Relaxed surfaces of SiTiS (P4/nmm)

Miller indices refer to the conventional cell with roughly a = 3.4 Å, c = 7.5 Å. A slab's termination, or an adsorbate's site, needn't be the most stable one. Unless it was free, the lattice is the bulk crystal's, which may come from another functional.

A (001) slab (2 S, 2 Si and 2 Ti atoms), relaxed in RPBE:
6
Lattice="3.4451 0 0 0 3.4451 0 0 0 20.5466" pbc="T T F"
S 2.584 2.584 7.275
Ti 0.861 0.861 8.217
Si 2.584 0.861 10.273
Si 0.861 2.584 10.273
Ti 2.584 2.584 12.33
S 0.861 0.861 13.272

A (001) slab with H added as an adsorbate (1 H, 8 S, 8 Si and 8 Ti atoms), relaxed in RPBE with the first 16 atoms held:
25
Lattice="6.8902 0 0 0 6.8902 0 0 0 20.5466" pbc="T T F"
S 2.584 2.584 6.025
S 6.029 2.584 6.025
S 2.584 6.029 6.025
S 6.029 6.029 6.025
Ti 0.861 0.861 6.967
Ti 4.306 0.861 6.967
Ti 0.861 4.306 6.967
Ti 4.306 4.306 6.967
Si 2.584 0.861 9.023
Si 6.029 0.861 9.023
Si 0.861 2.584 9.023
Si 4.306 2.584 9.023
Si 2.584 4.306 9.023
Si 6.029 4.306 9.023
Si 0.861 6.029 9.023
Si 4.306 6.029 9.023
Ti 2.637 2.635 11.064
Ti 5.978 2.635 11.064
Ti 2.636 5.977 11.064
Ti 5.979 5.977 11.064
S 0.864 0.861 12.004
S 4.308 4.306 12.034
S 4.308 0.86 12.059
S 0.863 4.305 12.059
H 0.865 0.86 13.367

A (001) slab with H added as an adsorbate (1 H, 8 S, 8 Si and 8 Ti atoms), relaxed in RPBE with the first 16 atoms held:
25
Lattice="6.8902 0 0 0 6.8902 0 0 0 20.5466" pbc="T T F"
S 2.584 2.584 6.025
S 6.029 2.584 6.025
S 2.584 6.029 6.025
S 6.029 6.029 6.025
Ti 0.861 0.861 6.967
Ti 4.306 0.861 6.967
Ti 0.861 4.306 6.967
Ti 4.306 4.306 6.967
Si 2.584 0.861 9.023
Si 6.029 0.861 9.023
Si 0.861 2.584 9.023
Si 4.306 2.584 9.023
Si 2.584 4.306 9.023
Si 6.029 4.306 9.023
Si 0.861 6.029 9.023
Si 4.306 6.029 9.023
Ti 6.029 2.584 11.111
Ti 2.584 6.029 11.111
Ti 6.029 6.029 11.073
Ti 2.584 2.584 11.152
S 0.834 0.834 12.028
S 4.333 0.834 12.028
S 0.834 4.333 12.028
S 4.333 4.333 12.028
H 2.584 2.584 12.872
